Relaxed surfaces of PdIr2 (Immm)

Miller indices refer to the conventional cell with roughly a = 2.7 Å, b = 3.9 Å, c = 8.2 Å. A slab's termination, or an adsorbate's site, needn't be the most stable one. Unless it was free, the lattice is the bulk crystal's, which may come from another functional.

A (013) slab (8 Ir and 4 Pd atoms), relaxed in r2SCAN:
12
Lattice="2.7494 0 0 1.3747 7.0565 0 0 0 21.0319" pbc="T T F"
Pd 2.749 3.154 7.11
Ir 1.375 0.72 7.267
Ir 1.375 5.552 7.277
Ir 2.749 1.61 9.341
Ir 1.375 3.902 9.401
Pd 2.749 6.272 9.493
Pd 1.375 2.329 11.539
Ir 2.749 4.698 11.631
Ir 1.375 6.991 11.691
Ir 1.375 0.824 13.765
Ir 2.749 3.049 13.755
Pd 1.375 5.446 13.922

A (013) slab with O added as an adsorbate (24 Ir, 1 O and 12 Pd atoms), relaxed in r2SCAN with the first 18 atoms held:
37
Lattice="4.1242 7.0565 0 -4.1242 7.0565 0 0 0 21.0319" pbc="T T F"
Pd 0 3.154 5.86
Pd -1.375 10.211 5.86
Pd 1.375 10.211 5.86
Ir -1.375 5.552 6.027
Ir 1.375 5.552 6.027
Ir -2.749 7.776 6.017
Ir 0 7.776 6.017
Ir 2.749 7.776 6.017
Ir 0 12.608 6.027
Ir 0 1.61 8.091
Ir -1.375 8.667 8.091
Ir 1.375 8.667 8.091
Ir -1.375 3.902 8.151
Ir 1.375 3.902 8.151
Pd -2.749 6.272 8.243
Pd 0 6.272 8.243
Pd 2.749 6.272 8.243
Ir 0 10.959 8.151
Pd -1.369 2.342 10.31
Pd -2.75 9.4 10.306
Pd -0.006 9.399 10.31
Ir -2.749 4.705 10.383
Ir -0.009 4.693 10.357
Ir -1.374 7.006 10.433
Ir -1.366 11.749 10.357
Ir -0.001 14.062 10.433
Ir 1.375 6.972 10.453
Ir -2.75 7.821 12.508
Ir 0.002 7.898 12.511
Ir 2.747 7.898 12.511
Ir 1.375 10.111 12.524
Ir -0.069 3.044 12.602
Ir -1.306 10.1 12.602
Pd -1.383 5.484 12.666
Pd 1.375 5.514 12.706
Pd 0.008 12.54 12.666
O 1.375 3.678 13.78

A (013) slab with O added as an adsorbate (24 Ir, 1 O and 12 Pd atoms), relaxed in r2SCAN with the first 18 atoms held:
37
Lattice="4.1242 7.0565 0 -4.1242 7.0565 0 0 0 21.0319" pbc="T T F"
Pd 0 3.154 5.86
Pd -1.375 10.211 5.86
Pd 1.375 10.211 5.86
Ir -1.375 5.552 6.027
Ir 1.375 5.552 6.027
Ir -2.749 7.776 6.017
Ir 0 7.776 6.017
Ir 2.749 7.776 6.017
Ir 0 12.608 6.027
Ir 0 1.61 8.091
Ir -1.375 8.667 8.091
Ir 1.375 8.667 8.091
Ir -1.375 3.902 8.151
Ir 1.375 3.902 8.151
Pd -2.749 6.272 8.243
Pd 0 6.272 8.243
Pd 2.749 6.272 8.243
Ir 0 10.959 8.151
Pd -2.752 9.374 10.307
Pd 0 9.368 10.271
Pd 2.752 9.374 10.307
Ir 0 4.677 10.397
Ir -1.377 11.749 10.378
Ir 1.377 11.749 10.378
Ir 0 14.046 10.425
Ir -1.405 6.984 10.451
Ir 1.405 6.984 10.451
Ir 0 7.868 12.493
Ir -1.32 10.137 12.499
Ir 1.32 10.137 12.499
Ir 0 3.058 12.558
Ir -2.67 7.87 12.587
Ir 2.67 7.87 12.587
Pd -1.369 5.42 12.665
Pd 1.369 5.42 12.665
Pd 0 12.512 12.66
O 0 1.5 13.851

A (013) slab with O added as an adsorbate (24 Ir, 1 O and 12 Pd atoms), relaxed in r2SCAN with the first 18 atoms held:
37
Lattice="4.1242 7.0565 0 -4.1242 7.0565 0 0 0 21.0319" pbc="T T F"
Pd 0 3.154 5.86
Pd -1.375 10.211 5.86
Pd 1.375 10.211 5.86
Ir -1.375 5.552 6.027
Ir 1.375 5.552 6.027
Ir -2.749 7.776 6.017
Ir 0 7.776 6.017
Ir 2.749 7.776 6.017
Ir 0 12.608 6.027
Ir 0 1.61 8.091
Ir -1.375 8.667 8.091
Ir 1.375 8.667 8.091
Ir -1.375 3.902 8.151
Ir 1.375 3.902 8.151
Pd -2.749 6.272 8.243
Pd 0 6.272 8.243
Pd 2.749 6.272 8.243
Ir 0 10.959 8.151
Pd -2.749 9.366 10.302
Pd 0 9.374 10.268
Pd 2.749 9.366 10.302
Ir 0 4.695 10.371
Ir -1.368 11.751 10.386
Ir 1.368 11.751 10.386
Ir 0 14.057 10.392
Ir -1.409 6.99 10.453
Ir 1.409 6.99 10.453
Ir 0 3.111 12.467
Ir 0 7.888 12.505
Ir -1.366 10.106 12.491
Ir 1.366 10.106 12.491
Ir -2.678 7.897 12.621
Ir 2.678 7.897 12.621
Pd -1.371 5.431 12.675
Pd 1.371 5.431 12.675
Pd 0 12.458 12.718
O 0 0.284 13.822
